Relaxed structures: amorphous As10Ge10Te58Se22

A learned potential made each cell by melting and quenching, and DFT then relaxed it at 0 K.

A cell of the glass, with its volume free (10 As, 10 Ge, 22 Se and 58 Te atoms), relaxed in r2SCAN+rVV10:
100
Lattice="14.9859 0 0 0 14.9859 0 0 0 14.9859" pbc="T T T"
Te 1.173 7.094 0.049
Se 6.28 4.295 0.193
As 6.542 12.651 0.61
Te 12.81 4.505 0.752
Se 6.661 8.061 1.194
Se 9.71 5.584 1.327
As 3.48 6.9 1.342
Te 13.296 11.968 1.298
Ge 5.318 14.756 1.259
Se 12.234 8.422 1.497
Te 0.472 4.894 1.613
Ge 7.363 5.845 1.675
As 11.118 10.534 1.741
Te 8.831 13.448 1.696
Te 0.875 14.711 1.851
Te 10.498 2.063 2.113
Te 1.001 9.639 2.142
Ge 5.656 3.295 2.294
As 12.719 0.741 2.487
Se 6.797 1.193 2.516
As 3.554 9.135 2.451
Te 3.321 13.485 2.461
Te 3.074 2.826 2.688
Ge 10.604 7.247 2.793
Se 8.86 8.59 3.569
Se 6.527 4.985 3.732
Te 8.132 11.854 3.805
Te 13.988 2.409 4.08
Te 11.807 13.869 4.129
Se 11.821 6.073 4.47
Te 0.966 11.172 4.489
Te 10.09 3.174 4.618
Te 3.413 0.986 4.697
Se 3.727 8.162 4.705
Te 6.274 13.583 5.009
Se 0.231 7.139 5.125
Te 12.221 10.214 5.306
Te 0.219 0.301 5.614
Te 3.353 5.101 5.582
Ge 12.991 7.788 5.696
Ge 1.671 8.955 5.666
Te 8.907 1.137 5.978
Te 9.738 9.174 6.146
Te 4.722 11.676 6.157
Se 6.446 2.101 6.458
Te 7.099 7.127 6.686
Te 12.651 14.795 6.66
Te 3.552 2.71 6.983
Te 13.001 4.337 7.348
Te 9.015 5.234 7.475
Te 9.874 13.182 7.612
Te 4.513 6.517 7.721
Te 1.344 13.185 7.757
Se 2.097 9.433 7.976
As 0.105 10.875 8.074
Te 12.585 7.069 8.215
Ge 7.363 3.358 8.26
Te 6.456 10.902 8.258
Te 7.44 13.374 8.982
Te 1.559 6.154 9.067
Te 10.653 9.339 9.066
Se 0.937 3.67 9.192
Te 11.589 11.939 9.409
Te 14.34 14.572 9.543
Te 11.704 3.573 9.601
Se 8.408 1.828 9.792
Se 5.758 4.196 9.801
Te 2.374 0.365 10.243
Te 4.083 11.563 10.542
Te 14.844 11.208 10.696
Se 4.965 0.457 10.777
Te 5.146 7.395 10.844
As 7.794 7.637 10.836
Ge 1.761 2.692 11.288
Te 13.599 4.909 11.348
Te 14.412 8.564 11.315
As 7.017 2.929 11.501
Te 12.421 0.837 11.593
As 8.93 4.548 11.567
Se 7.704 9.895 11.727
Ge 5.312 9.749 11.896
Te 10.118 14.028 11.86
Te 1.699 6.431 11.963
Te 3.444 4.189 12.539
Te 2.827 12.522 12.847
Ge 4.751 14.276 12.832
Se 8.247 6.448 12.899
Te 11.676 9.754 12.896
Te 14.705 2.498 13.015
Se 6.834 13.103 13.242
Te 8.636 0.903 13.506
Te 10.162 3.188 13.481
Te 12.538 6.278 13.614
Te 12.454 13.94 13.688
Se 4.329 9.696 14.09
Te 14.143 10.337 14.082
Te 0.45 14.81 14.11
Se 4.453 1.026 14.438
As 5.051 7.404 14.482
Se 10.102 10.91 14.541

A cell of the glass, with its volume free (10 As, 10 Ge, 22 Se and 58 Te atoms), relaxed in r2SCAN+rVV10:
100
Lattice="14.9359 0 0 0 14.9359 0 0 0 14.9359" pbc="T T T"
Te 4.379 9.408 0.137
As 12.387 0.68 0.201
Te 13.273 7.461 0.624
Se 10.32 1.575 1.034
Te 6.305 2.178 1.095
Se 4.941 5.886 1.262
Ge 9.362 14.32 1.316
Te 11.217 12.497 1.515
Ge 13.858 3.816 1.686
Te 0.152 12.807 1.718
Se 1.112 4.799 1.818
Se 8.812 5.381 1.753
Se 7.153 11.17 1.755
Se 12.167 5.418 1.92
Te 7.976 8.738 1.994
Ge 5.413 8.049 2.111
Te 4.008 14.637 2.091
Ge 6.631 4.486 2.21
Te 2.683 12.26 2.606
Te 13.281 9.03 2.894
Te 1.112 8.73 3.279
Se 13.537 2.212 3.443
Se 8.171 14.475 3.375
As 0.916 1.618 3.636
As 0.748 6.157 3.868
Ge 7.679 12.172 3.876
Ge 9.159 4.922 4.118
Ge 14.107 13.112 4.109
Te 11.596 13.8 4.126
Te 4.218 8.482 4.402
Se 10.083 2.772 4.547
Se 6.81 4.67 4.596
Te 3.152 5.877 4.895
Te 9.728 10.985 4.995
Te 5.476 12.292 5.213
Te 4.213 1.948 5.323
Te 8.031 8.772 5.271
Te 10.517 6.724 5.481
Se 14.296 11.102 5.456
Te 0.741 14.66 5.455
Te 1.716 3.184 5.691
Se 12.631 5.203 5.729
Ge 11.388 3.352 6.486
Te 7.363 1.018 6.622
Te 14.545 7.924 6.984
As 12.724 12.086 6.993
Se 12.788 1.582 7.082
Te 6.539 6.131 7.448
As 2.123 8.693 7.35
Te 6.96 13.379 7.449
Te 2.82 11.327 7.817
Te 5.185 2.258 7.902
Te 11.852 9.762 7.939
Te 8.155 8.529 8.147
Te 5.492 10.04 8.091
Te 10.728 0.097 8.375
Se 10.027 3.908 8.391
Se 14.5 4.47 8.655
Te 14.433 13.254 8.746
Te 3.784 14.93 9.196
As 14.572 6.781 9.435
Te 9.695 10.887 9.362
As 11.323 2.32 9.678
Te 2.251 7.626 9.696
Te 5.272 6.156 9.857
Te 11.554 6.886 10.055
Te 8.616 13.918 10.08
Se 2.943 3.612 10.243
Se 14.492 10.119 10.465
As 12.964 11.978 10.505
Te 2.57 12.305 10.542
Ge 0.581 3.632 10.638
Te 5.31 9.347 10.825
Te 7.362 1.363 10.867
Se 14.855 1.421 11.172
As 3.917 1.682 11.289
Te 7.26 4.9 11.44
Te 5.355 12.166 11.432
Te 9.716 2.479 11.873
Te 8.376 8.761 11.894
Te 13.019 8.618 11.994
Te 12.072 5.144 12.149
Te 0.119 5.494 12.419
Ge 1.855 1.061 12.536
Te 11.637 14.914 12.619
Te 3.194 5.997 12.778
Te 13.613 12.858 12.916
Se 1.45 9.143 13.109
Te 7.137 6.771 13.446
Te 7.781 11.544 13.41
Te 10.725 11.583 13.424
Te 1.868 13.566 13.464
Te 10.466 8.78 13.896
Te 4.295 3.469 14.166
Se 14.449 9.889 14.205
Te 7.78 14.237 14.163
Te 4.53 13.935 14.362
Se 1.974 2.464 14.483
Se 13.542 2.729 14.47
As 2.46 7.659 14.753

A cell of the glass, with its volume free (10 As, 10 Ge, 22 Se and 58 Te atoms), relaxed in r2SCAN+rVV10:
100
Lattice="15.0288 0 0 0 15.0288 0 0 0 15.0288" pbc="T T T"
Se 12.01 10.951 0.134
Te 7.992 9.857 0.282
Se 14.902 13.129 0.471
Te 6.014 0.64 0.747
Te 2.033 1.289 0.747
Te 3.62 5.136 1.015
Te 9.149 2.553 1.096
Ge 11.627 3.318 1.258
Se 9.931 13.783 1.452
Te 13.168 1.27 1.611
Te 9.036 7.72 1.701
Se 0.057 9.457 1.675
Ge 4.326 10.407 1.736
Ge 13.726 11.433 1.703
As 13.002 6.409 1.877
Se 2.811 12.138 2.187
Te 6.707 11.236 2.296
Te 0.505 5.654 2.369
Te 6.729 6.555 2.526
Te 6.128 2.548 2.822
Ge 9.6 0.642 2.859
Se 11.851 4.76 3.144
Se 3.379 8.698 3.14
As 10.238 12.073 3.059
Te 3.376 2.833 3.425
As 1.564 10.275 3.418
Te 12.41 8.406 3.534
Te 12.784 12.274 3.965
Te 0.873 14.672 4.244
Te 0.185 3.718 4.287
Te 7.556 0.053 4.381
Te 11.648 1.095 4.357
Te 3.579 0.265 4.615
As 10.306 7.227 4.614
Te 6.673 9.034 5.343
Te 9.332 9.6 5.321
Te 0.499 8.052 5.389
Te 9.253 13.062 5.361
Te 3.429 5.86 5.714
Te 3.604 12.211 5.813
Te 9.193 3.494 5.944
Te 6.519 4.112 5.892
Te 0.813 12.539 6.107
As 1.084 4.924 6.476
Te 11.761 6.404 6.643
As 2.846 8.25 6.668
Se 12.851 2.595 7.027
Te 13.878 9.443 7.179
Te 1.768 2.489 7.271
As 11.008 1.112 7.392
Te 5.178 1.828 7.458
Te 12.468 13.777 7.711
Se 9.811 5.233 7.774
Te 6.242 9.233 8.143
Te 10.4 10.844 8.344
Te 4.551 12.471 8.35
Te 0.01 14.483 8.571
Te 0.87 10.465 8.729
Te 7.628 1.78 8.798
Te 3.485 14.924 9.075
Te 2.202 7.876 9.204
Te 8.725 8.803 9.203
Ge 12.889 2.907 9.398
Te 3.8 5.224 9.554
Se 10.787 1.966 9.872
Te 14 5.282 9.873
Te 1.74 3.214 10.002
Te 12.099 7.317 10.012
Se 7.193 13.24 10.017
Se 14.413 1.282 10.397
Te 10.999 12.664 10.428
Ge 6.942 0.411 10.925
Te 7.128 5.095 10.895
Se 6.051 9.793 11.497
Se 2.579 11.559 11.864
Se 14.187 11.656 11.939
Ge 7.267 11.824 11.925
Se 4.93 1.113 11.969
Te 0.278 8.246 12.104
Te 4.748 5.952 12.19
Te 9.738 11.36 12.561
Se 8.389 0.814 12.745
Te 12.127 8.068 12.687
Se 12.098 2.814 12.842
Te 9.32 7.93 12.809
Te 8.977 5.149 12.928
Ge 4.524 10.817 13.01
Te 1.004 4.063 13.177
Se 11.939 14.467 13.209
Te 0.95 0.701 13.255
As 0.882 10.585 13.27
As 6.479 2.088 13.619
Se 5.909 12.623 13.719
Ge 13.217 12.61 13.883
Ge 13.436 1.156 14.007
Te 1.682 6.711 14.011
As 3.211 3.148 14.341
Se 12.265 4.628 14.383
Se 3.965 9.254 14.704
Te 6.223 5.39 14.983

A cell of the glass, with its volume free (10 As, 10 Ge, 22 Se and 58 Te atoms), relaxed in r2SCAN+rVV10:
100
Lattice="15.1231 0 0 0 15.1231 0 0 0 15.1231" pbc="T T T"
Te 1.219 0.659 0.138
Se 8.072 5.47 0.314
Se 9.281 13.065 0.297
Se 11.666 6.911 0.4
Te 0.097 7.362 0.715
Te 5.82 11.081 0.822
As 10.207 10.923 0.901
Te 13.245 3.308 0.956
Te 6.477 0.178 1.462
Ge 2.511 6.838 1.538
As 10.114 5.551 1.652
Ge 13.388 5.809 1.684
Te 3.165 12.713 1.808
As 8.482 13.819 2.428
Te 0.306 11.142 2.612
Se 11.607 11.967 2.561
As 1.623 14.747 2.57
Se 2.764 4.836 2.78
Te 3.161 8.888 2.98
Te 9.2 7.502 3.15
Se 3.185 1.305 3.187
Ge 12.391 2.381 3.218
Te 5.651 7.703 3.237
Te 7.168 11.64 3.215
Se 13.45 0.221 3.301
Te 9.775 2.013 3.256
Se 6.341 3.936 3.585
Te 13.028 10.138 3.636
Te 12.819 6.061 4.244
As 4.556 5.49 4.296
Te 3.904 12.321 4.57
Se 0.275 3.204 4.726
Te 1.128 12.117 5.141
Se 6.25 0.433 5.163
As 13.091 3.69 5.219
Te 8.587 5.824 5.303
As 3.759 0.453 5.359
Ge 6.03 2.76 5.649
Se 9.755 13.555 5.611
Te 1.143 8.582 5.741
Te 13.375 14.932 5.793
Te 9.748 2.356 5.974
Se 3.76 2.818 6.312
Se 8.158 10.084 6.263
Te 0.522 1.384 6.495
Te 2.096 6.123 6.509
As 8.952 0.057 7.181
Ge 9.515 11.766 7.214
Te 10.26 6.85 7.257
Te 3.522 9.91 7.359
Te 7.424 3.659 7.675
Se 11.661 10.844 7.694
Te 4.297 7.207 7.919
Te 14.604 9.017 8.02
Te 2.351 13.959 8.057
Te 8.291 8.488 8.27
Te 13.771 6.466 8.388
Se 10.889 0.285 8.677
Te 12.984 3.113 9.082
Te 5.614 10.531 9.138
Te 4.742 14.789 9.149
Se 8.412 12.54 9.188
Te 5.209 4.392 9.322
Te 13.89 13.842 9.346
Se 1.689 3.815 9.703
As 12.282 11.804 9.807
As 0.159 1.996 10.003
Ge 10.444 13.462 9.984
Te 1.128 12.515 10.116
Ge 0.47 5.829 10.221
Se 7.654 1.394 10.544
Te 2.365 7.665 10.535
Te 6.439 6.481 10.842
Te 4.559 12.181 11.054
Te 8.921 5.303 11.206
Te 11.613 3.192 11.44
Te 3.748 0.981 11.469
Ge 9.706 1.308 11.747
Te 13.606 8.036 12.081
Se 14.296 5.573 12.252
Se 10.162 14.124 12.256
Ge 6.153 1.32 12.425
Te 7.623 9.321 12.496
Te 0.027 2.265 12.621
Te 10.28 8.635 12.66
Te 1.026 8.988 12.733
Te 13.009 0.491 13.038
Se 5.97 3.542 13.285
Te 3.823 10.546 13.347
Ge 8.28 4.101 13.496
Te 11.447 10.969 13.622
Te 14.857 11.753 13.631
Te 2.292 4.493 13.857
Te 2.356 12.897 13.93
Se 9.489 2.125 14.017
Te 6.204 14.339 14.039
Te 4.036 6.504 14.547
Te 3.568 2.145 14.77
Te 6.9 8.664 15.12
Te 13.615 13.87 15.073

A cell of the glass, with its volume free (10 As, 10 Ge, 22 Se and 58 Te atoms), relaxed in r2SCAN+rVV10:
100
Lattice="15.1155 0 0 0 15.1155 0 0 0 15.1155" pbc="T T T"
Te 11.456 4.453 0.017
Te 8.206 6.217 0.177
Te 4.201 11.246 0.215
As 10.917 12.8 0.185
Se 13.33 12.428 0.449
Te 1.427 13.495 0.649
Te 0.073 0.793 0.782
Se 7.651 9.431 0.894
Se 11.041 15.082 1.008
Te 6.909 3.976 1.322
Te 4.357 14.572 1.419
Ge 13.244 14.461 1.699
Te 7.05 0.099 1.978
Te 14.46 7.56 2.047
As 7.954 11.603 1.951
Te 12.185 9.049 2.152
Te 3.354 9.378 2.163
Se 10.325 11.713 2.305
As 8.556 7.792 2.4
Te 3.306 1.787 2.632
Te 11.92 3.296 2.576
Te 0.709 9.917 2.739
Te 3.033 5.845 2.793
Ge 5.525 5.225 3.201
Te 9.737 2.392 3.975
Te 14.785 4.022 3.958
Te 6.494 7.487 4.033
Te 1.132 13.341 3.988
As 5.253 12.159 4.296
Te 13.544 14.154 4.287
Te 10.064 14.758 4.316
Te 7.655 11.095 4.488
Ge 3.005 0.059 4.667
Se 5.68 3.355 4.737
Te 2.322 3.904 4.737
Se 12.196 6.18 5.44
Te 12.556 9.997 5.602
Se 8.835 5.537 5.663
Se 0.714 7.284 5.672
Te 3.895 10.414 5.738
Te 5.53 14.24 5.947
Se 1.374 1.367 6.127
As 14.359 5.386 6.172
Ge 6.832 4.481 6.485
Te 11.93 2.427 6.665
Ge 14.553 8.85 6.903
As 9.688 14.983 6.967
Se 10.599 9.175 7.054
Ge 9.973 4.116 7.272
Se 5.258 5.981 7.532
Se 0.823 10.682 7.46
Te 11.188 12.926 7.508
Te 7.761 13.219 7.475
Ge 11.674 7.116 7.567
Te 7.906 2.655 7.993
Te 13.69 14.036 8.181
Ge 2.192 1.985 8.274
Te 4.684 11.253 8.269
Se 4.573 2.084 8.523
Se 1.747 4.317 8.712
Se 13.677 7.637 8.761
Ge 4.12 4.401 8.968
Se 10.533 5.65 9.042
Te 2.914 13.709 9.049
Te 13.237 2.773 9.066
Te 14.287 11.657 9.357
Te 2.825 9.618 9.645
Se 1.133 0.516 9.815
Te 7.388 8.242 9.792
As 7.293 5.627 10.346
Te 9.697 12.448 10.523
Se 6.794 15.05 10.665
Te 11.371 1.704 10.88
Te 4.659 5.668 11.228
Te 4.701 13.705 11.191
Se 4.517 9.474 11.61
Te 12.177 12.445 11.691
As 6.467 2.056 11.881
Te 1.11 7.158 11.921
Te 12.668 5.151 12.132
Te 2.908 1.216 12.222
Se 8.621 5.295 12.192
Te 8.576 8.763 12.227
Te 12.789 0.004 12.448
Te 1.571 3.662 12.418
Te 7.895 11.416 12.437
Te 12.981 9.17 12.823
Te 1.502 13.296 12.903
Se 0.824 10.846 13.057
Te 8.617 1.938 13.4
Ge 3.012 9.993 13.384
As 14.108 6.885 13.495
Se 5.058 1.344 13.717
As 13.346 3.217 13.819
Te 5.113 4.475 13.943
Te 2.397 7.613 14.405
Te 5.393 7.178 14.529
Te 10.965 8.998 14.638
Te 8.012 14.61 14.606
Te 0.445 4.208 14.877

A cell of the glass, with its volume free (10 As, 10 Ge, 22 Se and 58 Te atoms), relaxed in r2SCAN+rVV10:
100
Lattice="15.026 0 0 0 15.026 0 0 0 15.026" pbc="T T T"
Ge 14.402 0.868 0.302
Te 10.087 2.965 0.341
Te 5.976 4.264 0.258
Ge 4.817 6.615 0.451
Te 2.021 12.633 0.543
Te 0.683 6.416 0.583
Te 6.395 13.502 0.568
Te 10.788 7.57 1.007
Te 9.32 11.965 1.106
Te 12.717 14.09 1.104
Te 3.778 2.882 1.161
Te 9.747 0.268 1.277
Te 14.507 10.098 1.465
Te 6.506 8.308 1.619
Te 7.034 0.901 1.83
Se 1.085 0.978 2.039
Te 2.871 6.438 2.243
Te 8.585 6.521 2.258
Te 13.152 3.734 2.502
Te 1.852 10.11 2.954
Te 12.527 10.907 3.157
Te 5.832 11.308 3.294
Ge 14.641 1.916 3.675
Te 3.705 14.396 3.671
Te 8.834 3.23 3.801
Te 5.771 5.025 3.93
Te 4.432 2.439 4.01
Se 11.705 8.595 4.076
Te 10.863 1.235 4.481
Te 0.94 8.37 4.937
Te 6.1 13.686 4.904
Te 13.577 14.929 4.947
Se 1.066 3.126 5.13
Se 4.291 10.252 5.113
Te 1.759 12.899 5.05
Te 9.619 13.034 5.296
Te 8.758 10.322 5.451
Se 12.424 4.906 5.559
Ge 7.73 3.017 6.12
Te 14.501 10.328 6.222
As 11.04 9.11 6.341
Ge 11.423 2.887 6.449
Se 6.423 5.061 6.406
Te 5.514 8.455 6.423
Te 5.787 1.328 6.54
Te 9.533 6.958 6.531
Ge 14.402 4.002 6.553
Te 0.841 14.696 6.93
Te 3.056 5.157 7.164
Te 11.681 12.803 7.179
Se 0.562 5.803 7.552
Se 9.43 3.1 7.788
Te 7.181 10.178 7.786
Se 13.235 2.42 7.955
Te 3.473 14.013 8.329
Te 0.89 10.957 8.537
Te 12.795 7.918 8.902
Te 7.072 14.074 8.863
Te 8.802 7.332 9.193
Te 10.484 11.473 9.243
As 2.829 8.004 9.432
Se 1.461 1.655 9.849
Te 3.779 5.586 9.768
Se 10.716 0.518 9.888
Ge 14.665 9.313 10.11
Ge 9.295 13.632 10.176
Se 13.926 13.761 10.164
As 7.126 2.116 10.286
Se 4.739 2.428 10.255
Se 4.518 9.486 10.338
Te 13.121 5.645 10.444
As 3.405 0.383 10.536
Te 9.716 4.985 10.621
Se 1.22 7.931 11.242
Te 6.188 12.518 11.181
Se 7.279 4.393 11.258
Te 1.88 12.077 11.513
Se 13.141 2.31 11.592
As 12.383 14.977 11.56
Ge 0.45 2.07 11.949
Se 13.409 10.329 11.868
As 14.396 12.492 12.173
Ge 5.317 8.613 12.426
Se 9.583 10.747 12.414
Te 7.688 7.582 12.496
As 8.447 13.154 12.468
Te 7.457 0.907 12.644
Se 1.29 4.181 12.607
Te 10.01 2.007 12.79
Te 12.969 6.516 13.031
Se 3.659 7.234 13.447
Se 0.816 0.27 13.459
Te 10.255 6.11 13.612
Te 2.173 10.523 13.758
Te 5.788 10.779 13.867
Te 11.241 12.286 14.14
As 8.267 9.726 14.195
Te 3.896 14.324 14.525
As 13.563 3.172 15.021
As 0.967 3.893 14.968
